Relaxed point defects in Y2TeO6 (P42/mnm)

Each is one defect in a periodic cell, named by the atoms that it adds and removes. Nearby atoms may have rearranged, and its site needn't be the most stable one. Unless it was free, the lattice is the bulk crystal's, which may come from another functional.

One interstitial He atom (HeO48Te8Y16), relaxed in r2SCAN with the lattice free:
73
Lattice="9.8159 -0.0001 0 -0.0001 9.817 0 -14.7237 -14.7253 9.9671" pbc="T T T"
O 8.426 3.57 0.23
O 6.298 6.247 0.23
O 1.404 1.297 0.265
O 3.504 8.52 0.265
O 5.979 -0.846 1.346
O -1.071 0.846 1.346
O 1.072 4.066 1.338
O 3.835 5.751 1.338
O 0.553 -1.076 1.478
O 4.354 1.076 1.478
O 5.557 3.918 1.493
O -0.65 5.899 1.493
Y -2.168 -2.321 1.617
Y 7.076 2.321 1.617
Y 2.725 2.593 1.621
Y 2.183 7.224 1.621
He 2.454 0 2.454
Y 4.775 -4.625 3.319
Y -4.768 -0.27 3.317
Y -0.14 0.27 3.317
Y 0.133 4.624 3.319
O -3.446 -3.103 3.445
O -1.462 3.103 3.445
O 3.526 -1.894 3.459
O 1.382 1.894 3.459
O 1.609 -3.525 3.59
O -1.613 -1.382 3.6
O -3.295 1.382 3.6
O 3.299 3.525 3.59
O -3.792 -5.973 4.707
O -1.116 -3.844 4.707
O 1.154 -1.051 4.673
O -6.062 1.051 4.673
Te -2.448 -2.457 4.963
Te 2.46 -2.466 4.96
Te -2.46 2.457 4.963
Te 2.448 2.466 4.96
O 1.142 -5.944 5.247
O -6.05 -3.873 5.247
O -3.783 -1.068 5.216
O -1.125 1.068 5.216
O -8.208 -8.424 6.322
O -1.619 -6.294 6.332
O -3.289 -3.523 6.332
O -6.515 -1.393 6.322
O -3.462 -8.01 6.478
O -6.334 -6.744 6.469
O -8.39 -3.073 6.469
O -1.446 -1.807 6.478
Y -5.039 -9.554 6.597
Y -4.781 -5.172 6.607
Y -0.127 -4.645 6.607
Y -9.684 -0.263 6.597
Y -7.098 -12.142 8.297
Y -7.626 -7.492 8.297
Y -12.007 -7.23 8.308
Y -2.717 -2.587 8.308
O -4.26 -10.826 8.427
O -10.463 -8.808 8.427
O -9.198 -5.937 8.434
O -5.526 -3.88 8.434
O -8.748 -10.652 8.573
O -5.975 -8.982 8.573
O -3.849 -5.756 8.583
O -10.875 -4.06 8.583
O -8.393 -13.415 9.655
O -11.203 -11.146 9.689
O -13.337 -8.488 9.689
O -6.33 -6.219 9.655
Te -9.813 -9.81 9.942
Te -4.911 -9.823 9.942
Te -9.802 -4.902 9.944
Te -4.922 -4.915 9.944
